Relaxed point defects in CsSmMgSe3 (Cmcm)

Each is one defect in a periodic cell, named by the atoms that it adds and removes. Nearby atoms may have rearranged, and its site needn't be the most stable one. Unless it was free, the lattice is the bulk crystal's, which may come from another functional.

One Se vacancy (Cs8Mg8Se23Sm8, charge +2), loosely relaxed in r2SCAN:
47
Lattice="6.4762 8.023 0 4.3175 0 11.3708 10.7937 -8.023 0" pbc="T T T"
Se 6.503 -1.88 0.589
Se 15.073 -1.854 0.627
Se 8.619 6.077 0.652
Mg 6.435 -0.727 2.836
Se 4.32 0.779 2.823
Se 8.528 0.842 2.796
Se 13.06 0.876 2.833
Cs 10.764 3.877 2.846
Se 10.801 -7.217 2.858
Mg 2.152 -0.675 2.857
Mg 15.156 -0.694 2.864
Cs 6.451 3.834 2.904
Cs 13.028 -4.269 3.034
Mg 10.801 -0.127 3.128
Cs 8.646 -4.235 3.177
Se 10.821 -1.882 4.879
Se 6.449 -1.973 5.024
Se 15.137 -1.913 5.066
Se 8.613 6.111 5.061
Sm 4.315 -0.052 5.666
Sm 8.553 -0.084 5.702
Sm 17.292 -0.007 5.715
Sm 13.019 -0.042 5.751
Se 10.776 1.806 6.167
Se 12.969 -6.147 6.286
Se 6.479 1.846 6.274
Se 15.118 1.855 6.443
Cs 15.17 -3.849 8.212
Mg 10.711 0.644 8.416
Cs 8.592 4.214 8.4
Cs 12.902 4.177 8.391
Cs 10.8 -3.832 8.482
Se 8.607 -0.876 8.503
Mg 6.462 0.647 8.502
Mg 19.516 0.666 8.485
Se 10.809 7.169 8.518
Se 12.912 -0.826 8.583
Se 17.331 -0.796 8.613
Mg 15.13 0.581 8.632
Se 13.133 -5.986 10.648
Se 10.627 1.986 10.588
Se 6.481 1.901 10.697
Se 15.108 1.608 10.96
Sm 12.615 0.24 11.307
Sm 17.624 0.285 11.329
Sm 4.409 -0.026 11.363
Sm 8.53 -0.04 11.363

One Se vacancy (Cs8Mg8Se23Sm8, charge +1, atomic moments summing to 0.3 μB), loosely relaxed in r2SCAN:
47
Lattice="6.4762 8.023 0 4.3175 0 11.3708 10.7937 -8.023 0" pbc="T T T"
Sm 0.046 -0.023 0.009
Se 6.534 -1.873 0.622
Se 15.05 -1.847 0.643
Se 8.621 6.097 0.665
Mg 10.803 -0.565 2.713
Mg 6.474 -0.668 2.845
Se 4.317 0.796 2.837
Se 8.605 0.852 2.825
Se 10.8 -7.199 2.861
Mg 2.152 -0.665 2.867
Mg 15.118 -0.64 2.861
Se 12.982 0.874 2.855
Cs 6.455 3.837 2.885
Cs 10.785 3.845 2.852
Cs 13.01 -4.245 3.003
Cs 8.629 -4.221 3.079
Se 10.814 -1.858 4.912
Se 6.484 -1.917 5.04
Se 15.106 -1.882 5.059
Se 8.62 6.11 5.064
Sm 4.324 -0.043 5.679
Sm 8.64 -0.016 5.656
Sm 12.942 0.005 5.689
Sm 17.275 -0.011 5.709
Se 12.958 -6.154 6.317
Se 6.482 1.854 6.297
Se 10.785 1.871 6.311
Se 15.114 1.871 6.372
Cs 15.135 -3.849 8.244
Cs 12.936 4.182 8.438
Cs 10.789 -3.829 8.515
Se 8.631 -0.865 8.509
Mg 6.483 0.627 8.509
Mg 10.753 0.631 8.504
Mg 19.473 0.637 8.515
Cs 8.606 4.196 8.467
Se 10.804 7.168 8.535
Se 12.938 -0.829 8.571
Se 17.283 -0.812 8.598
Mg 15.107 0.624 8.569
Se 13.045 -6.052 10.693
Se 6.479 1.873 10.714
Se 10.717 1.932 10.698
Se 15.109 1.844 10.789
Sm 12.796 0.178 11.35
Sm 8.584 -0.043 11.367
Sm 17.439 0.214 11.368

One Cs vacancy (Cs7Mg8Se24Sm8, charge -1), relaxed in r2SCAN:
47
Lattice="6.4762 8.023 0 4.3175 0 11.3708 10.7937 -8.023 0" pbc="T T T"
Sm 10.805 -8.002 -0.001
Sm 4.321 -0.003 0.003
Sm 8.641 0.016 0.006
Sm 12.939 0.009 0.001
Se 6.478 -1.87 0.59
Se 10.793 -1.89 0.641
Se 15.129 -1.878 0.631
Se 8.619 6.174 0.607
Se 10.804 -7.175 2.835
Cs 8.421 -4.182 2.838
Cs 12.96 -4.174 2.835
Mg 2.193 -0.666 2.837
Mg 6.449 -0.707 2.835
Mg 10.783 -0.629 2.837
Mg 15.117 -0.642 2.838
Se 4.333 0.848 2.838
Se 8.611 0.795 2.838
Se 12.951 0.811 2.838
Cs 6.705 3.831 2.839
Se 10.788 -1.893 5.029
Se 15.13 -1.886 5.039
Se 6.478 -1.855 5.088
Se 8.631 6.173 5.066
Sm 4.319 0.006 5.672
Sm 8.646 0.021 5.67
Sm 12.937 0 5.678
Sm 17.282 0.016 5.673
Se 12.953 -6.11 6.345
Se 6.48 1.904 6.341
Se 15.104 1.886 6.333
Se 10.807 1.877 6.365
Cs 15.116 -3.844 8.526
Se 8.626 -0.851 8.532
Se 12.96 -0.88 8.524
Se 17.284 -0.86 8.514
Mg 6.479 0.627 8.524
Mg 10.803 0.593 8.527
Mg 15.112 0.595 8.511
Mg 19.428 0.628 8.522
Cs 8.655 4.178 8.493
Cs 12.95 4.169 8.517
Se 10.793 7.184 8.524
Cs 10.778 -3.851 8.568
Se 12.946 -6.13 10.712
Se 6.485 1.912 10.703
Se 10.796 1.893 10.697
Se 15.117 1.874 10.673

One Sm vacancy (Cs8Mg8Se24Sm7, charge -3), loosely relaxed in r2SCAN:
47
Lattice="6.4762 8.023 0 4.3175 0 11.3708 10.7937 -8.023 0" pbc="T T T"
Se 6.523 -1.868 0.642
Se 14.889 -2.004 0.683
Se 10.741 -1.869 0.678
Se 8.878 5.988 0.668
Cs 8.641 -4.225 2.642
Cs 6.457 3.934 2.572
Cs 12.922 -4.206 2.748
Mg 2.057 -0.57 2.666
Mg 15.212 -0.588 2.708
Mg 6.463 -0.58 2.813
Mg 10.787 -0.592 2.85
Se 4.322 0.888 2.826
Se 8.631 0.899 2.846
Cs 10.834 3.874 2.839
Se 10.786 -7.093 2.928
Se 12.943 0.874 2.858
Se 8.622 6.159 4.912
Se 6.503 -1.883 4.97
Se 10.776 -1.879 5.022
Se 15.118 -1.862 4.975
Sm 12.992 -0.024 5.649
Sm 17.306 0.021 5.644
Sm 4.281 -0.021 5.715
Sm 8.596 0.022 5.713
Se 10.812 1.877 6.338
Se 6.47 1.859 6.386
Se 15.083 1.882 6.394
Se 12.967 -6.16 6.451
Se 10.802 7.09 8.43
Cs 10.753 -3.879 8.525
Se 8.643 -0.875 8.504
Se 12.956 -0.905 8.514
Se 17.266 -0.89 8.534
Mg 10.801 0.589 8.51
Mg 15.123 0.575 8.549
Cs 8.667 4.203 8.62
Mg 6.374 0.586 8.653
Mg 19.532 0.568 8.697
Cs 12.946 4.221 8.72
Cs 15.13 -3.938 8.795
Se 12.709 -5.994 10.696
Se 10.845 1.863 10.684
Se 15.067 1.864 10.719
Se 6.698 2 10.679
Sm 8.555 0.002 11.367
Sm 12.953 -0.002 11.365
Sm 17.348 -0.007 11.365

One Sm vacancy (Cs8Mg8Se24Sm7, charge -2, atomic moments summing to 0.6 μB), loosely relaxed in r2SCAN:
47
Lattice="6.4762 8.023 0 4.3175 0 11.3708 10.7937 -8.023 0" pbc="T T T"
Sm 4.305 -0.001 0.003
Se 14.941 -1.956 0.635
Se 8.812 6.073 0.628
Se 6.523 -1.876 0.658
Se 10.744 -1.883 0.683
Cs 6.47 3.933 2.609
Cs 8.633 -4.207 2.744
Mg 2.073 -0.523 2.69
Mg 15.21 -0.545 2.711
Cs 12.941 -4.184 2.837
Mg 6.474 -0.585 2.834
Se 4.339 0.898 2.824
Se 8.63 0.898 2.843
Se 12.932 0.869 2.844
Se 10.794 -7.067 2.925
Mg 10.775 -0.6 2.859
Cs 10.817 3.883 2.868
Se 15.122 -1.856 4.944
Se 8.617 6.161 4.899
Se 6.507 -1.884 4.99
Se 10.775 -1.88 5.035
Sm 12.988 -0.026 5.647
Sm 17.302 0.025 5.643
Sm 4.286 -0.027 5.718
Sm 8.6 0.023 5.716
Se 10.812 1.878 6.326
Se 6.465 1.854 6.418
Se 15.082 1.88 6.373
Se 12.97 -6.163 6.463
Se 10.794 7.063 8.436
Cs 10.771 -3.886 8.496
Se 8.656 -0.872 8.519
Se 12.956 -0.903 8.517
Se 17.248 -0.9 8.538
Mg 10.813 0.597 8.502
Mg 15.112 0.581 8.529
Cs 8.647 4.181 8.528
Cs 12.955 4.203 8.616
Mg 6.378 0.542 8.651
Mg 19.515 0.521 8.671
Cs 15.117 -3.936 8.756
Se 12.774 -6.079 10.734
Se 10.844 1.877 10.679
Se 15.065 1.875 10.703
Se 6.645 1.953 10.728
Sm 12.954 -0.002 11.365
Sm 17.281 -0.002 11.359

One Mg vacancy (Cs8Mg7Se24Sm8, charge -2), relaxed in r2SCAN:
47
Lattice="6.4762 8.023 0 4.3175 0 11.3708 10.7937 -8.023 0" pbc="T T T"
Sm 10.784 -7.996 0
Sm 8.731 -0.069 0.1
Sm 12.859 -0.036 0.149
Se 10.806 -1.941 0.457
Se 6.442 -1.888 0.67
Se 15.146 -1.871 0.672
Se 8.63 6.141 0.651
Se 10.848 -7.127 2.845
Cs 8.722 -4.034 2.844
Cs 12.84 -3.961 2.845
Mg 2.166 -0.618 2.839
Mg 6.441 -0.57 2.838
Mg 15.151 -0.542 2.846
Se 4.274 0.897 2.833
Se 8.533 0.883 2.825
Cs 10.811 3.733 2.83
Cs 6.466 3.834 2.833
Se 13.074 0.92 2.853
Se 6.442 -1.887 5.015
Se 15.15 -1.881 5.005
Se 8.643 6.142 5.027
Se 10.796 -1.948 5.232
Sm 8.732 -0.059 5.534
Sm 12.867 -0.058 5.574
Sm 4.336 0.023 5.676
Sm 17.258 0.011 5.716
Se 12.969 -6.139 6.35
Se 6.49 1.878 6.333
Se 10.784 1.902 6.333
Se 15.107 1.857 6.357
Cs 10.803 -3.829 8.455
Se 8.622 -0.852 8.525
Se 17.291 -0.853 8.528
Se 12.957 -0.836 8.524
Mg 6.494 0.614 8.503
Mg 10.811 0.586 8.503
Mg 15.106 0.588 8.548
Mg 19.416 0.618 8.546
Cs 12.971 4.141 8.514
Cs 8.628 4.158 8.516
Se 10.797 7.164 8.524
Cs 15.092 -3.818 8.617
Se 12.948 -6.152 10.72
Se 6.482 1.885 10.699
Se 10.8 1.864 10.691
Se 15.121 1.905 10.716
Sm 8.656 0.002 11.341

One Mg vacancy (Cs8Mg7Se24Sm8, charge -1, atomic moments summing to 0.6 μB), relaxed in r2SCAN:
47
Lattice="6.4762 8.023 0 4.3175 0 11.3708 10.7937 -8.023 0" pbc="T T T"
Sm 8.675 -0.025 0.054
Sm 12.904 -0.004 0.088
Se 10.791 -1.908 0.51
Se 6.445 -1.897 0.651
Se 15.141 -1.871 0.658
Se 8.629 6.147 0.654
Se 10.827 -7.13 2.844
Cs 8.685 -4.064 2.833
Cs 12.886 -3.998 2.841
Mg 2.163 -0.609 2.841
Mg 6.448 -0.608 2.838
Mg 15.145 -0.573 2.844
Se 8.626 0.76 2.829
Se 12.982 0.804 2.848
Se 4.297 0.882 2.836
Cs 10.806 3.745 2.835
Cs 6.493 3.819 2.839
Se 6.452 -1.889 5.032
Se 15.146 -1.878 5.023
Se 8.641 6.151 5.029
Se 10.803 -1.899 5.176
Sm 8.68 -0.01 5.599
Sm 12.923 -0.002 5.613
Sm 4.33 0.017 5.68
Sm 17.266 0.014 5.704
Se 6.485 1.894 6.326
Se 10.792 1.906 6.344
Se 12.965 -6.133 6.354
Se 15.117 1.887 6.351
Cs 10.788 -3.846 8.496
Se 12.954 -0.857 8.517
Se 8.63 -0.85 8.521
Se 17.283 -0.85 8.53
Mg 6.491 0.623 8.505
Mg 10.808 0.598 8.514
Mg 15.105 0.597 8.534
Mg 19.42 0.622 8.548
Cs 8.636 4.172 8.516
Cs 12.958 4.16 8.519
Se 10.798 7.177 8.526
Cs 15.098 -3.835 8.561
Se 12.948 -6.13 10.727
Se 6.484 1.891 10.7
Se 10.796 1.877 10.706
Se 15.114 1.902 10.705
Sm 15.111 -8.001 11.369
Sm 8.645 0 11.352

One interstitial Se atom (Cs8Mg8Se25Sm8, charge -2), loosely relaxed in r2SCAN:
49
Lattice="6.4762 8.023 0 4.3175 0 11.3708 10.7937 -8.023 0" pbc="T T T"
Se 6.88 -1.704 0.005
Sm 4.276 -0.296 0.071
Sm 8.761 0.277 0.061
Se 8.141 6.213 0.301
Se 10.862 -1.781 0.634
Se 15.042 -1.735 0.63
Se 4.402 -2.497 1.882
Cs 8.43 -4.076 2.49
Cs 6.533 3.84 2.594
Mg 2.408 -1.007 2.713
Mg 6.251 -0.948 2.708
Se 10.827 -7.14 2.83
Cs 12.962 -4.157 2.776
Mg 15.107 -0.531 2.839
Se 4.315 0.96 2.832
Mg 10.811 -0.638 2.868
Se 8.553 0.677 2.929
Se 12.912 0.909 2.899
Cs 10.555 3.448 4.167
Se 10.829 -1.97 5.008
Se 15.166 -1.874 4.982
Se 8.597 6.232 5.144
Se 6.437 -1.882 5.15
Sm 4.334 0.136 5.626
Sm 17.293 0.105 5.606
Sm 8.624 -0.144 5.766
Sm 12.979 -0.073 5.768
Se 12.95 -5.993 6.279
Se 15.075 1.946 6.254
Se 6.591 1.912 6.357
Se 10.796 1.563 6.779
Cs 10.814 -3.819 8.375
Cs 15.222 -3.814 8.458
Se 13.19 -0.886 8.53
Se 17.306 -0.757 8.493
Se 4.262 -0.684 8.478
Mg 15.175 0.72 8.465
Mg 19.412 0.744 8.454
Se 8.536 -1.006 8.57
Mg 6.498 0.632 8.559
Cs 12.833 4.151 8.61
Cs 8.697 4.221 8.753
Mg 10.847 0.205 8.897
Se 12.858 -5.933 10.601
Se 15.21 2.069 10.587
Se 6.548 1.957 10.705
Se 10.749 1.914 10.772
Sm 15.059 -7.741 11.355
Sm 17.263 0.137 11.357

One interstitial Se atom (Cs8Mg8Se25Sm8, charge -1, atomic moments summing to 0.7 μB), relaxed in r2SCAN:
49
Lattice="6.4762 8.023 0 4.3175 0 11.3708 10.7937 -8.023 0" pbc="T T T"
Sm 4.292 -0.159 0.011
Sm 12.953 0.108 0.009
Sm 8.76 0.255 0.061
Se 6.938 -1.825 0.312
Se 8.155 6.182 0.453
Se 10.859 -1.791 0.642
Se 15.062 -1.765 0.637
Se 4.418 -2.526 1.461
Cs 8.577 -4.148 2.668
Mg 6.284 -0.91 2.706
Mg 2.29 -0.815 2.727
Cs 6.492 3.837 2.715
Se 10.827 -7.136 2.849
Cs 12.968 -4.148 2.782
Se 4.316 0.91 2.822
Mg 10.804 -0.634 2.872
Mg 15.121 -0.568 2.852
Se 8.569 0.74 2.919
Se 12.937 0.879 2.905
Cs 10.64 3.495 3.925
Se 10.814 -1.956 5.025
Se 15.154 -1.885 5.015
Se 6.426 -1.903 5.071
Se 8.625 6.199 5.058
Sm 4.322 0.101 5.65
Sm 17.292 0.068 5.642
Sm 8.612 -0.114 5.719
Sm 12.971 -0.067 5.754
Se 12.951 -6.039 6.301
Se 6.552 1.896 6.347
Se 15.083 1.912 6.29
Se 10.779 1.682 6.619
Cs 10.808 -3.817 8.445
Cs 15.174 -3.805 8.495
Se 17.299 -0.784 8.511
Se 4.278 -0.732 8.505
Mg 6.483 0.641 8.548
Mg 15.154 0.683 8.498
Mg 19.414 0.718 8.488
Se 8.572 -0.956 8.559
Se 13.078 -0.859 8.576
Cs 12.873 4.166 8.628
Mg 10.813 0.394 8.733
Cs 8.671 4.22 8.693
Se 12.875 -5.962 10.641
Se 15.201 2.034 10.626
Se 6.53 1.945 10.708
Se 10.748 1.893 10.762
Sm 15.043 -7.773 11.365

One interstitial Cs atom (Cs9Mg8Se24Sm8, charge +1), loosely relaxed in r2SCAN:
49
Lattice="6.4762 8.023 0 4.3175 0 11.3708 10.7937 -8.023 0" pbc="T T T"
Sm 4.291 0.091 0.014
Se 15.138 -1.921 0.644
Se 6.516 -1.813 0.623
Se 8.565 6.224 0.611
Se 10.82 -1.995 0.657
Cs 10.81 3.798 1.172
Se 10.758 -7.142 2.791
Cs 8.613 -4.21 2.783
Cs 12.957 -4.192 2.815
Mg 10.797 -0.692 2.82
Mg 2.143 -0.565 2.811
Mg 15.081 -0.607 2.816
Mg 6.526 -0.533 2.816
Se 12.888 0.835 2.807
Se 4.329 0.888 2.831
Se 8.731 0.887 2.844
Cs 6.484 3.872 2.835
Cs 10.734 3.804 4.54
Se 10.747 -2.013 4.971
Se 15.142 -1.942 4.976
Se 6.497 -1.803 5.014
Se 8.615 6.262 5.024
Sm 17.246 0.04 5.609
Sm 12.923 -0.202 5.664
Sm 8.675 -0.08 5.744
Sm 4.335 0.137 5.681
Se 14.998 1.786 6.249
Se 12.934 -6.091 6.302
Se 6.579 1.9 6.35
Se 10.845 1.571 6.694
Cs 10.732 -3.986 8.261
Mg 15.096 0.287 8.293
Se 17.336 -0.986 8.416
Cs 15.152 -3.956 8.508
Se 12.968 -1.15 8.523
Mg 6.493 0.594 8.527
Mg 19.398 0.6 8.461
Cs 12.913 4.061 8.544
Se 10.789 7.19 8.482
Se 8.561 -0.995 8.603
Mg 10.819 0.251 8.751
Cs 8.679 4.118 8.763
Se 15.14 1.618 10.346
Se 12.858 -6.155 10.66
Se 6.461 1.916 10.694
Se 10.878 1.819 10.75
Sm 15.051 -7.964 11.324
Sm 13.043 -0.104 11.345
Sm 17.285 -0.144 11.281

One interstitial Sm atom (Cs8Mg8Se24Sm9, charge +3), relaxed in r2SCAN:
49
Lattice="6.4762 8.023 0 4.3175 0 11.3708 10.7937 -8.023 0" pbc="T T T"
Sm 4.275 -0.093 0.021
Sm 13.061 -0.082 -0.001
Sm 8.631 3.086 0.624
Se 6.419 -1.996 0.726
Se 10.867 -1.958 0.682
Se 15.118 -1.941 0.686
Se 8.632 5.932 0.712
Se 8.646 1.029 2.661
Mg 10.823 -0.551 2.796
Mg 6.47 -0.529 2.808
Se 4.273 0.812 2.81
Se 17.296 0.772 2.829
Se 12.968 0.892 2.782
Cs 8.734 -4.217 2.89
Cs 12.913 -4.211 2.876
Mg 2.146 -0.699 2.916
Mg 15.11 -0.643 2.87
Cs 11.085 3.955 3.443
Cs 6.201 3.902 3.518
Se 10.726 -1.767 4.987
Se 6.578 -1.732 5.002
Se 15.057 -1.821 5.11
Se 8.658 6.134 5.125
Sm 12.937 0.055 5.6
Sm 4.319 0.066 5.721
Sm 8.65 0.13 5.736
Sm 17.275 0.052 5.689
Se 12.964 -6.088 6.318
Se 15.098 1.939 6.294
Se 6.476 1.954 6.419
Se 10.81 1.977 6.381
Cs 13 4.34 7.978
Cs 10.794 -3.854 8.342
Mg 15.069 0.623 8.432
Cs 15.139 -3.862 8.532
Se 12.945 -0.887 8.452
Se 8.683 -0.791 8.538
Se 17.236 -0.777 8.539
Mg 10.849 0.63 8.486
Mg 19.427 0.665 8.505
Se 10.796 7.193 8.543
Mg 6.471 0.64 8.567
Cs 8.592 4.23 8.589
Se 12.939 -6.138 10.731
Se 14.998 1.87 10.694
Se 6.505 1.781 10.815
Se 10.854 1.838 10.755
Sm 12.955 -0.488 11.258
Sm 21.502 0.025 11.362

One interstitial Sm atom (Cs8Mg8Se24Sm9, charge +2, atomic moments summing to 0.6 μB), loosely relaxed in r2SCAN:
49
Lattice="6.4762 8.023 0 4.3175 0 11.3708 10.7937 -8.023 0" pbc="T T T"
Sm 4.305 -0.098 0.011
Sm 8.639 3.06 0.578
Se 6.425 -1.994 0.716
Se 10.854 -1.953 0.675
Se 15.111 -1.948 0.694
Se 8.631 5.958 0.717
Se 8.643 1.025 2.708
Se 10.817 -7.24 2.831
Cs 8.716 -4.205 2.828
Cs 12.916 -4.201 2.84
Mg 6.479 -0.551 2.798
Mg 10.807 -0.567 2.792
Se 4.287 0.826 2.817
Se 12.961 0.88 2.796
Mg 2.158 -0.683 2.9
Mg 15.105 -0.637 2.864
Cs 11.062 3.938 3.433
Cs 6.243 3.895 3.505
Se 10.725 -1.787 4.988
Se 6.559 -1.739 5.01
Se 15.069 -1.829 5.098
Se 8.664 6.145 5.114
Sm 12.932 0.03 5.628
Sm 4.318 0.077 5.714
Sm 8.646 0.128 5.704
Sm 17.279 0.052 5.688
Se 12.961 -6.078 6.334
Se 15.104 1.926 6.293
Se 6.473 1.96 6.43
Se 10.805 1.964 6.382
Cs 12.997 4.318 7.983
Cs 10.807 -3.847 8.425
Mg 15.071 0.606 8.443
Se 12.945 -0.883 8.457
Se 8.665 -0.809 8.519
Se 17.251 -0.799 8.524
Mg 10.84 0.606 8.491
Mg 19.429 0.653 8.51
Se 10.797 7.182 8.535
Cs 15.12 -3.849 8.604
Mg 6.474 0.632 8.569
Cs 8.596 4.212 8.632
Se 12.953 -6.154 10.732
Se 10.776 1.865 10.707
Se 15.1 1.894 10.651
Se 6.492 1.787 10.807
Sm 12.951 -0.309 11.312
Sm 17.334 -0.078 11.368
Sm 21.518 -0.003 11.366

One interstitial Mg atom (Cs8Mg9Se24Sm8, charge +2), loosely relaxed in r2SCAN:
49
Lattice="6.4762 8.023 0 4.3175 0 11.3708 10.7937 -8.023 0" pbc="T T T"
Sm 4.32 -0.166 0.001
Sm 12.992 -0.013 0.011
Mg 8.621 3.078 0.441
Se 6.486 -1.988 0.719
Se 10.846 -1.916 0.687
Se 15.046 -1.946 0.668
Se 8.647 5.71 0.703
Se 8.643 1.106 2.638
Mg 6.521 -0.498 2.792
Mg 10.786 -0.484 2.789
Se 4.238 0.733 2.788
Se 17.315 0.681 2.801
Se 12.983 0.909 2.81
Cs 8.743 -4.206 2.872
Cs 12.9 -4.239 2.854
Mg 15.086 -0.667 2.86
Mg 8.621 7.17 2.874
Cs 11.036 3.943 3.312
Cs 6.24 3.857 3.373
Se 6.59 -1.712 5
Se 10.731 -1.731 4.975
Se 15.049 -1.837 5.104
Se 8.64 6.116 5.16
Sm 12.941 0.06 5.625
Sm 4.304 0.042 5.68
Sm 17.265 0.025 5.681
Sm 8.662 0.176 5.69
Se 12.954 -6.11 6.316
Se 15.119 1.94 6.277
Se 6.446 1.945 6.424
Se 10.823 2.007 6.369
Cs 13.031 4.348 8.023
Cs 10.808 -3.826 8.422
Cs 15.118 -3.833 8.547
Se 8.717 -0.753 8.495
Se 12.946 -0.828 8.47
Se 17.214 -0.747 8.547
Mg 19.432 0.646 8.504
Mg 10.866 0.731 8.531
Mg 15.056 0.712 8.476
Se 10.79 7.155 8.501
Mg 6.467 0.616 8.574
Cs 8.579 4.216 8.621
Se 12.999 -6.196 10.745
Se 14.978 1.947 10.732
Se 10.865 1.877 10.822
Se 6.494 1.682 10.856
Sm 12.969 -0.329 11.294
Sm 10.729 7.908 11.344

One interstitial Mg atom (Cs8Mg9Se24Sm8, charge +1, atomic moments summing to 0.4 μB), relaxed in r2SCAN:
49
Lattice="6.4762 8.023 0 4.3175 0 11.3708 10.7937 -8.023 0" pbc="T T T"
Sm 4.301 -0.061 -0.001
Sm 12.996 0.006 0.011
Mg 8.632 3.196 0.467
Se 8.641 5.998 0.612
Se 6.434 -1.98 0.683
Se 10.852 -1.931 0.657
Se 15.094 -1.902 0.658
Se 8.635 0.903 2.737
Se 10.825 -7.248 2.824
Cs 12.948 -4.206 2.818
Mg 2.154 -0.741 2.847
Mg 6.479 -0.592 2.812
Mg 10.795 -0.595 2.817
Mg 15.113 -0.643 2.85
Se 4.274 0.794 2.812
Se 12.964 0.863 2.83
Cs 8.682 -4.204 2.851
Cs 6.328 3.834 3.325
Cs 10.935 3.872 3.289
Se 6.515 -1.798 5.027
Se 10.772 -1.827 5.019
Se 15.089 -1.85 5.074
Se 8.639 6.155 5.112
Sm 12.95 0.014 5.65
Sm 17.269 0.034 5.69
Sm 4.312 0.051 5.682
Sm 8.644 0.084 5.657
Se 12.956 -6.106 6.332
Se 15.103 1.92 6.308
Se 6.472 1.929 6.383
Se 10.806 1.932 6.362
Cs 12.979 4.301 8.062
Cs 10.788 -3.841 8.464
Se 12.952 -0.869 8.494
Se 8.678 -0.794 8.51
Se 17.242 -0.784 8.544
Mg 6.485 0.63 8.544
Mg 10.835 0.66 8.533
Mg 15.07 0.666 8.499
Mg 19.431 0.654 8.526
Se 10.792 7.187 8.513
Cs 15.136 -3.852 8.566
Cs 8.617 4.207 8.663
Se 12.967 -6.132 10.734
Se 14.991 1.911 10.736
Se 6.499 1.839 10.759
Se 10.9 1.892 10.774
Sm 12.944 -0.302 11.334
Sm 10.782 7.992 11.353

Se in place of one Cs atom (Cs7Mg8Se25Sm8, charge +1), relaxed in r2SCAN:
48
Lattice="6.4762 8.023 0 4.3175 0 11.3708 10.7937 -8.023 0" pbc="T T T"
Sm 12.936 -0.101 0.04
Sm 4.328 0.201 0
Se 10.704 -1.904 0.628
Se 15.207 -1.893 0.613
Se 6.21 -2.144 0.707
Se 8.857 5.92 0.692
Se 10.76 5.187 1.948
Se 8.589 0.731 2.844
Se 17.297 0.759 2.844
Se 4.336 0.918 2.849
Cs 12.922 -4.191 2.887
Mg 6.408 -0.679 2.892
Mg 10.754 -0.716 2.873
Mg 15.128 -0.739 2.875
Mg 2.243 -0.636 2.886
Se 12.946 0.687 2.859
Cs 8.431 -4.302 3.088
Cs 6.669 3.775 3.064
Se 10.752 -1.966 5.071
Se 15.13 -1.982 5.072
Se 6.457 -1.877 5.101
Se 8.679 6.13 5.066
Sm 12.933 -0.098 5.697
Sm 17.282 -0.086 5.698
Sm 4.325 0.005 5.725
Sm 8.644 -0.012 5.716
Se 12.936 -6.168 6.332
Se 10.817 1.808 6.347
Se 15.107 1.788 6.311
Se 6.486 1.878 6.374
Cs 12.959 4.152 8.24
Cs 10.762 -3.869 8.33
Cs 8.685 4.168 8.425
Cs 15.096 -3.857 8.46
Se 17.289 -0.914 8.54
Mg 10.814 0.591 8.541
Mg 15.144 0.557 8.507
Mg 19.389 0.61 8.521
Se 12.953 -0.884 8.623
Se 8.629 -0.848 8.611
Mg 6.483 0.631 8.561
Se 10.8 7.203 8.604
Se 15.222 1.929 10.647
Se 12.863 -6.1 10.714
Se 10.843 1.88 10.739
Se 6.451 1.9 10.767
Sm 14.937 -7.818 11.365
Sm 13.167 0.231 11.362

Se in place of one Cs atom (Cs7Mg8Se25Sm8, charge +3), loosely relaxed in r2SCAN:
48
Lattice="6.4762 8.023 0 4.3175 0 11.3708 10.7937 -8.023 0" pbc="T T T"
Sm 10.795 -7.931 0.04
Sm 4.119 -0.232 0.106
Sm 13.187 -0.219 0.09
Se 6.357 -2.093 0.602
Se 8.787 2.509 0.628
Se 10.911 -2.075 0.68
Se 15.246 -1.972 0.73
Se 8.525 6.032 0.701
Se 8.59 0.667 2.655
Mg 6.297 -0.805 2.786
Mg 10.894 -0.708 2.824
Se 4.314 0.806 2.811
Se 12.972 0.799 2.796
Se 10.832 -7.186 2.876
Mg 2.165 -0.718 2.941
Mg 15.177 -0.66 2.921
Cs 8.474 -4.249 3.014
Cs 13.004 -4.223 2.982
Cs 6.523 3.93 3.345
Se 10.747 -1.764 5.073
Se 6.633 -1.694 5.061
Se 15.129 -1.808 5.166
Se 8.676 6.241 5.215
Sm 12.968 0.093 5.603
Sm 4.348 0.123 5.728
Sm 17.312 0.118 5.708
Sm 8.705 0.206 5.829
Se 12.99 -6.006 6.368
Se 6.531 2.028 6.416
Se 10.884 2.021 6.436
Se 15.088 1.988 6.4
Cs 12.985 4.416 8.183
Cs 10.804 -3.798 8.328
Cs 15.189 -3.839 8.519
Se 12.968 -0.892 8.512
Mg 15.045 0.589 8.452
Mg 10.961 0.682 8.529
Cs 8.656 4.345 8.457
Se 4.362 -0.706 8.568
Se 8.755 -0.656 8.608
Se 17.244 -0.687 8.609
Mg 6.506 0.765 8.597
Mg 19.454 0.75 8.553
Se 12.89 -6.133 10.811
Se 15.044 1.909 10.804
Se 6.601 1.881 10.85
Se 11.076 2.002 10.893
Sm 12.956 -0.667 11.335

Se in place of one Cs atom (Cs7Mg8Se25Sm8, charge -1), loosely relaxed in r2SCAN:
48
Lattice="6.4762 8.023 0 4.3175 0 11.3708 10.7937 -8.023 0" pbc="T T T"
Sm 8.755 0.195 0.019
Sm 10.772 -7.992 0.051
Sm 4.355 -0.301 0.07
Sm 12.946 0.041 0.051
Se 15.071 -1.872 0.677
Se 10.792 -1.848 0.654
Se 8.45 6.097 0.658
Se 5.547 -2.621 1.494
Cs 12.95 -4.217 2.763
Mg 2.158 -0.706 2.866
Mg 10.752 -0.672 2.873
Mg 15.065 -0.658 2.893
Se 8.485 0.63 2.862
Se 4.294 0.813 2.895
Se 12.892 0.808 2.895
Se 17.241 0.821 2.897
Cs 6.648 3.767 2.93
Cs 8.434 -4.226 2.993
Mg 6.329 -0.798 3.074
Se 10.746 -1.921 5.05
Se 15.071 -1.937 5.076
Se 8.609 6.139 5.106
Se 6.433 -1.903 5.328
Sm 17.247 -0.063 5.705
Sm 4.277 0.003 5.75
Sm 12.892 -0.027 5.717
Sm 8.583 0.005 5.759
Se 15.056 1.836 6.306
Se 12.913 -6.152 6.367
Se 6.438 1.918 6.416
Se 10.751 1.815 6.478
Cs 10.692 -3.932 8.085
Se 8.551 -0.898 8.547
Mg 15.12 0.606 8.51
Se 12.974 -0.866 8.56
Se 17.259 -0.867 8.567
Mg 6.439 0.604 8.585
Mg 19.383 0.642 8.578
Cs 8.619 4.14 8.623
Cs 12.854 4.146 8.587
Se 10.73 7.193 8.589
Cs 15.076 -3.856 8.701
Mg 10.755 0.512 8.652
Se 15.167 1.958 10.628
Se 12.915 -6.106 10.76
Se 6.544 1.788 10.808
Se 10.719 1.81 10.835
Se 11.212 -2.015 11
